Relaxed structures: amorphous Al75B25 oxynitride with 39% N

A learned potential made each cell by melting and quenching, and DFT then relaxed it at 0 K.

A cell of the glass, with its volume free (Al32B11N21O33), relaxed in r2SCAN+rVV10:
97
Lattice="10.175 0 0 0 10.175 0 0 0 10.175" pbc="T T T"
O 6.135 5.07 0.045
N 9.425 0.821 0.129
Al 0.908 1.644 0.148
O 9.147 5.479 0.114
N 3.543 3.275 0.286
O 6.194 7.875 0.278
O 9.35 8.37 0.33
Al 4.942 2.168 0.397
Al 0.058 6.739 0.511
N 4.848 0.233 0.674
Al 7.683 5.075 0.833
Al 3.111 9.598 0.763
O 0.761 3.17 1.033
B 2.627 6.872 1.073
O 1.913 0.65 1.251
N 1.711 5.794 1.482
Al 9.109 9.696 1.516
N 7.942 3.427 1.609
Al 2.542 4.031 1.587
O 2.462 8.162 1.604
O 5.775 2.295 2.016
Al 6.493 7.916 2.002
Al 9.661 3.425 2.217
O 7.467 6.391 2.172
Al 5.762 0.522 2.448
B 6.858 3.096 2.412
N 7.385 9.521 2.363
O 9.751 6.945 2.523
Al 1.32 1.213 2.824
O 4.12 5.019 2.799
O 0.083 9.628 2.876
B 8.533 6.637 3.042
N 5.059 7.864 3.042
N 2.258 2.805 3.084
Al 0.949 5.917 3.13
O 9.897 1.953 3.278
O 6.681 3.629 3.741
N 10.082 4.542 3.745
Al 3.965 6.575 3.739
O 4.56 0.065 3.755
B 7.63 9.965 3.781
O 7.121 1.097 3.875
B 4.473 8.814 3.904
B 3.128 2.86 4.06
Al 5.066 4.292 4.068
B 0.692 9.38 4.072
O 1.767 0.167 4.207
O 2.23 6.335 4.23
O 8.277 6.572 4.395
Al 0.082 2.941 4.716
O 8.104 9.321 4.805
N 4.135 2.972 4.896
Al 7.22 2.408 5.037
N 3.634 8.405 4.991
N 0.434 8.435 5.147
Al 9.056 5.163 5.186
N 5.067 5.767 5.222
Al 3.187 10.134 5.313
Al 2.144 7.519 5.545
B 6.091 6.586 5.628
N 8.648 3.41 5.736
Al 8.648 8.013 5.867
O 1.058 2.362 5.975
O 6.315 2.122 6.434
N 6.847 7.41 6.353
O 9.737 6.089 6.502
B 0.455 9.12 6.51
Al 4.632 2.415 6.558
O 1.747 9.62 6.732
O 3.744 0.881 6.751
Al 4.082 5.554 6.979
N 2.509 6.607 7.106
B 8.23 3.403 7.161
N 9.519 8.989 7.336
B 5.917 7.515 7.535
Al 0.56 2.669 7.591
N 4.235 3.815 7.702
O 7.411 4.316 7.663
Al 0.826 5.904 7.712
Al 2.541 0.375 7.981
N 5.393 6.267 8.041
O 5.474 8.706 8.034
O 8.939 2.507 8.051
O 1.235 4.244 8.144
Al 5.932 4.23 8.593
N 1.726 1.799 8.697
Al 2.785 3.44 8.842
Al 2.599 7.501 8.779
O 7.402 0.001 9.131
O 0.905 6.995 9.113
Al 9.073 9.441 9.065
O 2.773 9.273 9.171
O 6.315 2.516 9.433
Al 7.948 1.708 9.451
Al 5.882 9.418 9.575
Al 5.2 6.523 9.835
N 3.49 6.706 10.133

A cell of the glass, with its volume free (Al33B11N22O33), relaxed in r2SCAN+rVV10:
99
Lattice="10.2562 0 0 0 10.2562 0 0 0 10.2562" pbc="T T T"
B 6.338 10.072 0.115
Al 6.866 5.183 0.178
Al 1.398 2.63 0.289
O 6.632 6.951 0.331
N 4.875 9.961 0.338
N 5.044 4.956 0.641
Al 4.662 6.732 0.8
O 9.559 10.252 0.843
N 2.76 3.948 0.866
B 4.266 3.851 0.923
Al 0.651 7.092 0.891
N 7.206 9.239 0.93
N 2.265 1.102 0.958
O 10.107 2.806 0.988
Al 8.463 3.24 0.958
O 5.007 2.572 1.18
B 6.879 7.787 1.483
Al 0.852 0.094 1.613
O 7.465 1.913 1.713
O 1.194 8.595 1.667
O 7.66 4.607 1.773
O 3.094 6.758 1.919
Al 8.166 0.312 1.966
Al 2.241 5.178 2.132
O 0.572 5.895 2.133
O 5.421 7.78 2.076
Al 4.961 9.425 2.137
O 7.84 7.433 2.409
Al 2.871 1.111 2.811
Al 5.906 2.078 2.788
Al 2.389 8.126 2.909
O 3.393 9.603 2.887
O 5.957 0.263 3.094
N 1.114 0.877 3.323
O 4.09 2.117 3.545
Al 7.379 4.521 3.538
N 8.313 0.033 3.73
O 1.948 4.734 3.781
Al 0.246 5.641 3.906
O 9.143 4.402 3.968
B 6.977 9.874 4.013
Al 7.598 7.393 4.127
N 6.453 3.039 4.25
B 0.653 1.535 4.36
O 9.441 7.1 4.387
N 6.631 5.876 4.519
N 1.525 7.666 4.47
N 6.549 8.783 4.805
B 0.118 8.049 4.858
Al 4.593 3.098 5.005
O 4.322 4.954 5.043
B 5.459 5.791 5.258
Al 9.019 0.304 5.406
N 0.077 2.031 5.477
Al 9.574 3.729 5.525
Al 2.47 4.699 5.483
B 2.398 7.663 5.674
O 3.504 8.464 5.774
N 9.99 9.043 5.786
N 0.62 4.931 5.908
Al 7.015 2.609 6.036
Al 5.257 8.419 6.007
N 2.908 2.985 6.1
N 7.73 1.023 6.442
O 5.266 6.64 6.425
O 5.424 2.961 6.673
O 8.223 3.894 6.653
B 0.669 6.04 6.767
N 2.022 6.721 6.751
Al 1.443 2.287 7.016
O 1.245 0.61 7.442
Al 9.873 8.406 7.45
Al 3.941 3.116 7.646
N 9.787 6.511 7.62
O 5.701 9.211 7.573
Al 7.221 0.026 7.803
Al 8.276 5.152 7.927
Al 5.032 6.064 8.13
B 1.869 9.942 8.11
O 3.782 4.804 8.239
O 8.56 9.164 8.344
O 1.241 8.726 8.386
O 6.658 5.558 8.479
Al 2.322 7.249 8.524
O 3.158 10.081 8.64
N 1.695 3.021 8.719
Al 4.603 9.033 8.949
O 4.481 2.191 9.057
B 10.022 6.232 9.162
N 4.074 7.32 9.2
N 6.868 0.718 9.437
Al 2.353 4.611 9.354
O 9.136 5.167 9.487
N 1.292 6.154 9.6
O 7.326 3.483 9.812
Al 6.087 2.281 9.897
Al 3.605 0.973 10.01
O 9.591 7.498 10.076
Al 8.701 9.017 10.097

A cell of the glass, with its volume free (Al32B11N21O33), relaxed in r2SCAN+rVV10:
97
Lattice="10.3536 0 0 0 10.3536 0 0 0 10.3536" pbc="T T T"
O 5.452 2.726 0.101
N 4.029 7.422 0.079
B 8.773 0.727 0.215
Al 9.838 8.35 0.202
N 9.857 10.122 0.791
Al 1.242 0.568 0.911
N 7.655 0.974 0.997
O 7.23 4.031 1.19
O 2.4 9.566 1.226
Al 6.633 2.414 1.4
B 4.145 6.893 1.398
O 4.032 5.533 1.574
Al 8.049 5.541 1.56
N 9.248 7.235 1.576
O 1.689 5.823 1.811
B 9.901 0.013 2.319
B 2.877 5.426 2.385
Al 0.158 6.265 2.47
Al 7.257 0.218 2.598
N 0.679 0.87 2.602
N 4.118 7.731 2.668
N 6.41 8.971 2.737
O 9.417 4.883 2.844
O 7.034 6.217 2.842
Al 7.932 7.947 2.909
Al 2.766 9.106 2.872
B 5.072 8.879 3.021
N 6.266 1.806 3.138
N 8.927 9.782 3.22
N 3.127 5.215 3.765
N 4.217 9.909 3.767
Al 4.671 1.36 3.902
O 3.108 2.182 3.858
Al 1.335 1.726 4.003
O 1.666 8.955 4.208
O 0.389 6.476 4.28
Al 4.105 6.617 4.252
Al 10.205 4.74 4.444
Al 7.023 5.69 4.511
O 8.876 2.106 4.579
Al 2.767 3.78 4.699
Al 7.11 2.28 4.79
N 0.986 3.354 4.752
O 8.062 7.22 4.776
Al 9.01 0.196 4.91
Al 0.546 7.994 5.164
O 7.152 4.094 5.335
O 5.556 6.344 5.257
O 7.294 0.425 5.362
Al 3.43 9.419 5.422
O 0.313 0.855 5.478
O 3.358 7.594 5.53
O 5.267 1.954 5.571
B 8.203 8.124 5.832
Al 9.971 2.647 5.952
N 9.413 8.845 6.011
O 3.909 3.847 6.108
O 9.581 4.549 6.14
N 2.52 0.444 6.259
B 1.172 0.406 6.486
B 4.539 2.68 6.472
O 7.046 8.386 6.613
Al 6.514 10.152 6.791
Al 5.929 6.949 6.889
O 1.207 7.8 6.851
N 4.741 9.694 6.877
Al 2.685 6.847 7.026
O 8.522 2.401 7.115
Al 7.932 4.221 7.171
O 7.326 5.993 7.392
O 0.671 2.806 7.522
Al 0.47 4.596 7.626
N 2.14 5.256 7.622
O 0.569 0.055 7.701
Al 3.589 0.662 7.707
N 4.266 2.373 7.88
Al 0.027 8.667 7.87
B 4.31 8.855 7.938
Al 3.607 4.243 8.036
N 4.388 7.403 7.961
N 6.889 0.858 8.182
B 8.162 1.53 8.239
O 6.843 3.677 8.519
O 9.419 5.038 8.564
Al 0.441 1.576 8.751
Al 5.886 2.192 8.849
Al 8.309 6.354 8.861
O 9.059 7.973 8.929
O 3.515 9.6 8.861
N 4.706 5.234 9.123
N 9.096 1.372 9.302
B 4.37 6.596 9.287
O 1.042 8.35 9.555
O 1.748 1.408 9.855
Al 6.192 4.511 10.035
Al 2.698 8.629 10.123
O 7.311 6.024 10.241

A cell of the glass, with its volume free (Al33B10N21O33), relaxed in r2SCAN+rVV10:
97
Lattice="10.1974 0 0 0 10.1974 0 0 0 10.1974" pbc="T T T"
O 3.487 7.595 0.039
Al 8.657 4.543 0.149
Al 6.062 8.912 0.207
N 9.391 8.537 0.292
N 6.808 4.67 0.403
O 1.558 9.633 0.504
N 8.931 1.059 0.865
O 3.549 2.257 1.012
N 6.396 1.577 1.105
O 4.558 9.657 1.084
B 7.483 0.712 1.213
O 9.868 4.182 1.344
O 2.598 5.04 1.378
B 8.705 9.047 1.438
Al 0.65 8.451 1.498
Al 3.102 6.752 1.576
N 7.306 9.426 1.574
Al 4.763 1.096 1.766
Al 3.565 3.75 2.044
Al 0.864 5.3 2.064
B 9.659 0.806 2.231
Al 6.611 5.06 2.188
N 1.439 7.093 2.323
O 6.864 6.729 2.462
N 9.678 9.504 2.51
O 5.133 4.169 2.659
O 4.087 7.129 2.934
O 7.575 3.739 2.981
N 10.039 1.772 3.084
Al 9.338 3.495 3.206
Al 6.777 8.259 3.241
O 2.527 3.171 3.288
N 4.474 1.613 3.533
O 0.009 5.069 3.552
B 3.064 2.018 3.733
Al 6.089 2.962 3.817
B 4.221 8.102 3.905
N 5.308 8.966 4.056
Al 1.738 7.031 4.307
Al 9.619 9.052 4.324
O 8.035 8.314 4.461
O 2.222 1.261 4.556
Al 5.27 0.437 4.829
O 3.103 8.175 4.81
Al 0.36 1.697 4.923
O 0.336 7.753 4.922
N 6.859 1.347 4.951
O 9.684 3.231 5.046
N 1.895 5.474 5.29
Al 10.182 4.893 5.383
N 6.294 3.722 5.475
N 9.751 0.14 5.647
B 2.734 4.544 5.731
O 8.62 5.761 5.66
B 6.934 2.521 5.877
Al 8.165 7.508 6.098
Al 2.859 1.786 6.158
Al 7.061 5.132 6.247
Al 8.006 0.517 6.273
N 3.451 3.543 6.273
N 4.2 0.523 6.447
Al 3.209 9.068 6.405
O 6.535 6.797 6.617
O 1.19 1.97 6.674
O 7.325 9.157 6.811
O 1.614 9.468 6.855
B 0.333 9.917 6.864
N 7.726 2.195 7.075
O 0.194 4.511 7.365
O 9.222 7.379 7.59
O 4.17 8.093 7.555
Al 6.043 8.246 7.683
O 7.335 4.51 7.944
Al 0.903 3.036 8.003
B 7.897 3.179 8.047
Al 4.073 3.83 8.02
Al 0.205 6.116 8.087
O 9.842 10.006 8.056
Al 4.785 0.857 8.2
O 1.753 6.698 8.398
N 4.573 5.403 8.628
Al 3.437 6.769 8.576
O 5.224 2.535 8.73
O 2.529 3.278 8.761
O 5.76 9.785 8.874
O 3.238 0.583 9.127
Al 6.252 5.661 9.15
Al 8.544 7.501 9.234
N 6.702 7.474 9.346
N 8.368 2.901 9.42
N 0.523 1.925 9.581
O 9.371 5.93 9.58
Al 0.057 10.17 9.714
Al 2.38 1.968 9.906
B 9.36 2.054 10.06
Al 6.48 2.901 10.063
Al 3.215 9.351 10.172

A cell of the glass, with its volume free (Al32B11N21O33), relaxed in r2SCAN+rVV10:
97
Lattice="10.2011 0 0 0 10.2011 0 0 0 10.2011" pbc="T T T"
O 5.196 6.269 0
Al 7.734 9.972 0.037
Al 1.754 5.92 0.306
O 8.697 8.442 0.288
Al 2.855 8.931 0.291
Al 0.172 1.232 0.619
Al 3.166 2.582 0.605
O 1.062 9.524 0.651
N 2.874 4.457 0.921
Al 8.889 6.858 1.12
N 5.926 3.734 1.344
O 7.126 0.522 1.451
Al 5.861 5.652 1.513
N 0.617 6.895 1.598
B 2.054 4.231 1.936
O 2.979 1.588 2.002
N 9.731 1.876 2.149
N 7.408 6.428 2.06
N 3.144 8.824 2.099
Al 1.224 8.576 2.199
B 6.255 3.101 2.519
Al 8.072 1.359 2.652
N 1.125 4.274 2.849
O 4.796 6.018 2.874
B 7.248 7.426 3.016
Al 2.818 0.218 3.054
O 6.057 8.288 3.124
Al 4.258 7.757 3.16
Al 0.962 6.024 3.252
Al 0.291 2.821 3.457
N 6.753 2.528 3.593
O 1.094 9.748 3.557
O 2.577 6.478 3.781
N 8.215 7.963 3.935
O 3.779 3.482 4.107
Al 3.755 5.209 4.05
N 8.353 0.501 4.25
B 3.16 2.311 4.275
Al 7.064 9.341 4.259
O 3.755 1.02 4.4
O 1.765 2.218 4.483
N 9.929 6.246 4.481
B 9.33 7.489 4.667
O 4.039 8.459 4.761
Al 9.991 10.145 4.837
O 9.779 3.303 5.025
Al 7.102 1.513 5.203
Al 9.96 4.941 5.648
N 6.131 10.139 5.635
O 4.45 5.79 5.672
N 9.857 8.468 5.757
Al 4.284 10.024 5.77
Al 1.008 2.616 6.117
Al 3.882 7.47 6.199
O 0.121 1.025 6.256
O 1.394 4.502 6.297
O 2.562 9.687 6.378
B 5.26 4.932 6.45
O 4.898 3.663 6.65
B 8.711 8.498 6.687
O 7.642 2.125 6.791
O 6.518 5.284 6.85
O 2.258 7.092 6.8
B 7.627 6.169 6.858
N 7.617 7.564 6.854
Al 1.182 8.496 6.952
N 8.797 5.287 7.074
Al 6.491 9.081 7.236
O 4.847 8.402 7.275
O 8.353 9.698 7.277
O 4.387 0.988 7.378
Al 2.21 5.5 7.533
Al 9.1 1.133 7.643
N 2.214 2.387 7.612
Al 7.981 3.636 7.602
Al 2.501 0.502 7.846
Al 4.031 2.713 7.753
O 9.662 2.904 8.008
O 3.821 5.553 8.341
O 1.144 9.683 8.305
O 0.007 7.624 8.38
Al 9.723 5.958 8.544
Al 1.015 3.251 8.777
N 1.111 5.11 8.962
O 6.412 9.871 8.994
Al 4.999 0.659 9.052
N 7.039 3.649 9.31
B 4.103 6.319 9.448
Al 10.074 9.109 9.43
O 3.446 10.163 9.448
N 9.221 0.616 9.488
N 4.714 2.479 9.606
B 7.857 4.581 9.873
O 2.969 7.185 9.912
N 8.731 5.535 10.028
B 5.884 3.245 10.131
O 1.469 2.26 10.16

A cell of the glass, with its volume free (Al32B11N21O33), relaxed in r2SCAN+rVV10:
97
Lattice="10.1494 0 0 0 10.1494 0 0 0 10.1494" pbc="T T T"
B 1.426 1.608 0.019
O 0.914 8.111 0.01
Al 7.888 0.779 0.1
O 0.929 2.889 0.169
Al 2.174 4.247 0.38
B 7.414 3.289 0.644
N 7.964 4.686 0.576
N 4.072 8.777 0.725
B 3.572 7.452 0.934
N 0.698 5.225 0.97
O 7.816 7.111 1.004
O 4.194 1.552 1.145
O 1.528 0.931 1.248
N 8.327 2.281 1.151
Al 9.722 3.647 1.215
Al 0.483 9.554 1.159
N 6.755 10.072 1.279
B 7.815 5.824 1.537
Al 4.892 10.093 1.626
O 2.928 3.785 1.975
Al 7.529 8.53 2.019
N 3.233 6.833 2.144
Al 2.761 1.995 2.194
B 0.665 5.81 2.17
N 9.116 9.558 2.413
Al 7.921 0.913 2.579
O 1.203 8.9 2.756
O 7.706 5.628 2.86
O 0.036 3.395 2.976
Al 3.432 5.21 2.971
Al 2.889 8.304 3.217
O 3.996 9.785 3.21
N 0.489 6.082 3.447
B 10.046 9.024 3.401
O 6.603 8.054 3.554
O 6.618 0.546 3.837
O 2.377 1.681 3.815
O 8.39 2.073 3.881
O 6.251 3.613 3.945
B 9.495 2.849 4.018
N 4.931 5.607 4.035
Al 6.665 6.327 4.066
O 2.598 4.757 4.535
Al 0.833 4.636 4.584
Al 6.667 2.096 4.662
B 5.425 4.395 4.653
N 9.794 8.557 4.692
Al 6.063 9.301 4.749
Al 3.577 0.872 4.752
Al 0.816 7.211 4.854
N 2.6 7.618 4.955
O 4.889 1.938 5.226
N 9.99 3.209 5.344
Al 3.677 5.919 5.507
O 4.514 9.696 5.603
N 7.139 6.073 5.942
Al 8.864 9.267 6.023
Al 0.741 1.762 6.149
N 5.165 4.386 6.148
N 0.435 5.876 6.15
O 9.39 0.775 6.156
O 2.367 1.102 6.29
Al 3.523 8.439 6.253
N 7.048 9.118 6.317
O 7.09 2.354 6.395
O 4.736 7.204 6.445
Al 5.301 2.636 6.776
B 6.1 5.299 6.757
Al 8.815 5.795 6.759
Al 8.751 2.83 6.858
O 2.781 5.63 7.12
Al 6.396 7.501 7.205
B 1.411 5.962 7.255
O 9.702 8.982 7.638
Al 6.287 0.065 7.716
O 8.442 4.34 7.744
Al 3.128 0.752 7.849
O 10.142 2.171 7.827
O 3.14 9.114 7.848
N 4.864 1.408 8.128
Al 9.513 0.523 8.184
N 5.895 5.678 8.183
O 8.348 6.807 8.292
O 7.714 0.783 8.501
N 0.995 6.527 8.472
O 5.781 8.662 8.497
Al 3.994 5.406 8.572
Al 9.808 7.703 8.819
Al 7.528 5.303 9.013
O 2 1.094 9.09
Al 4.164 8.438 9.139
N 3.541 3.878 9.389
B 1.78 7.103 9.493
N 3.214 6.845 9.668
Al 4.662 2.499 9.783
O 9.586 0.113 9.958
O 6.314 2.98 10.07
